Relaxed structures: Ag9In4 with Cu on 14 of 36 Ag sites and Bi on 2 of 16 In sites

The cell and atoms relaxed within their starting symmetry. The learned potential PET-MAD chose the sites of any additives.

The crystal (Ag22Bi2Cu14In14), relaxed in r2SCAN:
{"group": "Cm", "cell": {"a": 13.693, "b": 13.682, "c": 9.694, "beta": 90.6}, "sites": [["Ag", "2a", 0.0029, 0.5, 0.8541], ["Ag", "2a", 0.0122, 0, 0.6593], ["Ag", "2a", 0.1807, 0, 0.4719], ["Ag", "2a", 0.2974, 0.5, 0.4319], ["Ag", "2a", 0.4935, 0, 0.1372], ["Ag", "2a", 0.4969, 0.5, 0.3509], ["Ag", "4b", 0.0168, 0.1823, 0.5295], ["Ag", "4b", 0.1324, 0.3207, 0.8236], ["Ag", "4b", 0.1734, 0.3204, 0.4899], ["Ag", "4b", 0.1769, 0.3727, 0.1921], ["Ag", "4b", 0.3147, 0.176, 0.4925], ["Ag", "4b", 0.322, 0.3237, 0.0031], ["Ag", "4b", 0.3233, 0.1427, 0.1697], ["Ag", "4b", 0.3707, 0.1695, 0.8315], ["Bi", "4b", 0.3328, 0.3699, 0.694], ["Cu", "2a", 0.0953, 0, 0.9144], ["Cu", "2a", 0.1598, 0.5, 0.6674], ["Cu", "2a", 0.1633, 0, 0.1608], ["Cu", "2a", 0.3334, 0, 0.6666], ["Cu", "2a", 0.3423, 0.5, 0.1548], ["Cu", "2a", 0.4098, 0.5, 0.9098], ["Cu", "4b", 0.0018, 0.0923, 0.0953], ["Cu", "4b", 0.0072, 0.1599, 0.8491], ["Cu", "4b", 0.1669, 0.1653, 0.001], ["Cu", "4b", 0.4948, 0.1692, 0.3314], ["In", "2a", 0.0973, 0.5, 0.3911], ["In", "2a", 0.2024, 0.5, 0.9531], ["In", "2a", 0.2944, 0, 0.9567], ["In", "2a", 0.3729, 0, 0.3729], ["In", "4b", 0.0076, 0.2938, 0.0539], ["In", "4b", 0.1326, 0.1718, 0.2865], ["In", "4b", 0.1794, 0.13, 0.7154], ["In", "4b", 0.3743, 0.3281, 0.2999], ["In", "4b", 0.4951, 0.1209, 0.6151]]}
